Relaxed point defects in Nb3AlC2 (P63/mmc)

Each is one defect in a periodic cell, named by the atoms that it adds and removes. Nearby atoms may have rearranged, and its site needn't be the most stable one. Unless it was free, the lattice is the bulk crystal's, which may come from another functional.

One interstitial F atom (Al18C36FNb54), relaxed in r2SCAN with the lattice free:
109
Lattice="4.6747 8.0968 0 4.6747 -8.0968 0 0 0 -19.2382" pbc="T T T"
C 4.673 -4.506 -17.93
C 3.119 -1.792 -17.929
C 6.227 -1.792 -17.929
C 1.546 0.91 -17.93
C 4.673 0.9 -17.929
C 7.8 0.91 -17.93
C 3.121 3.606 -17.927
C 6.226 3.606 -17.927
C 4.673 6.295 -17.927
Nb 4.673 -6.293 -16.713
Nb 3.114 -3.59 -16.688
Nb 6.233 -3.59 -16.688
Nb 1.56 -0.898 -16.688
Nb 4.673 -0.895 -16.666
Nb 7.787 -0.898 -16.688
Nb 3.119 1.803 -16.688
Nb 6.227 1.803 -16.688
Nb 4.673 4.503 -16.655
F 4.673 -6.293 -14.428
Al 1.604 -2.667 -14.428
Al 4.673 -2.72 -14.428
Al 7.742 -2.667 -14.428
Al 3.093 0.017 -14.428
Al 6.254 0.017 -14.428
Al 4.673 2.648 -14.428
Al 1.846 2.87 -14.428
Al 7.5 2.87 -14.428
Al 4.673 7.767 -14.428
Nb 3.114 -3.59 -12.168
Nb 6.233 -3.59 -12.168
Nb 1.56 -0.898 -12.168
Nb 4.673 -0.895 -12.19
Nb 7.787 -0.898 -12.168
Nb 3.119 1.803 -12.168
Nb 6.227 1.803 -12.168
Nb 4.673 4.503 -12.201
Nb 4.673 -6.293 -12.144
C 4.673 -4.506 -10.926
C 3.119 -1.792 -10.928
C 6.227 -1.792 -10.928
C 1.546 0.91 -10.926
C 4.673 0.9 -10.928
C 7.8 0.91 -10.926
C 3.121 3.606 -10.929
C 6.226 3.606 -10.929
C 4.673 6.295 -10.929
Nb 4.673 -8.094 -9.599
Nb 3.113 -5.392 -9.599
Nb 6.233 -5.392 -9.599
Nb 4.673 -2.694 -9.613
Nb 7.791 -2.695 -9.606
Nb 3.115 0.004 -9.613
Nb 6.231 0.004 -9.613
Nb 4.673 2.705 -9.606
Nb 6.23 5.401 -9.606
C 4.673 -6.293 -8.282
C 3.115 -3.593 -8.286
C 6.232 -3.593 -8.286
C 1.557 -0.896 -8.286
C 4.673 -0.895 -8.289
C 7.789 -0.896 -8.286
C 3.116 1.804 -8.286
C 6.231 1.804 -8.286
C 4.673 4.503 -8.287
Nb 4.673 -4.494 -7.042
Nb 3.116 -1.794 -7.048
Nb 6.23 -1.794 -7.048
Nb 1.557 0.904 -7.042
Nb 4.673 0.903 -7.048
Nb 7.79 0.904 -7.042
Nb 3.115 3.603 -7.045
Nb 6.232 3.603 -7.045
Nb 4.673 6.303 -7.045
Al 4.673 -8.093 -4.809
Al 3.114 -5.393 -4.809
Al 6.233 -5.393 -4.809
Al 1.559 -2.693 -4.809
Al 4.673 -2.69 -4.809
Al 7.787 -2.693 -4.809
Al 3.119 0.002 -4.809
Al 6.227 0.002 -4.809
Al 4.673 2.701 -4.809
Nb 4.673 -4.494 -2.576
Nb 3.116 -1.794 -2.57
Nb 6.23 -1.794 -2.57
Nb 1.557 0.904 -2.576
Nb 4.673 0.903 -2.57
Nb 7.79 0.904 -2.576
Nb 3.115 3.603 -2.573
Nb 6.232 3.603 -2.573
Nb 4.673 6.303 -2.573
C 4.673 -6.293 -1.336
C 3.115 -3.593 -1.332
C 6.232 -3.593 -1.332
C 1.557 -0.896 -1.332
C 4.673 -0.895 -1.329
C 7.789 -0.896 -1.332
C 3.116 1.804 -1.332
C 6.231 1.804 -1.332
C 4.673 4.503 -1.331
Nb 4.673 -8.094 -0.019
Nb 3.113 -5.392 -0.019
Nb 6.233 -5.392 -0.019
Nb 4.673 -2.694 -0.005
Nb 7.791 -2.695 -0.012
Nb 3.115 0.004 -0.005
Nb 6.231 0.004 -0.005
Nb 4.673 2.705 -0.012
Nb 6.23 5.401 -0.012
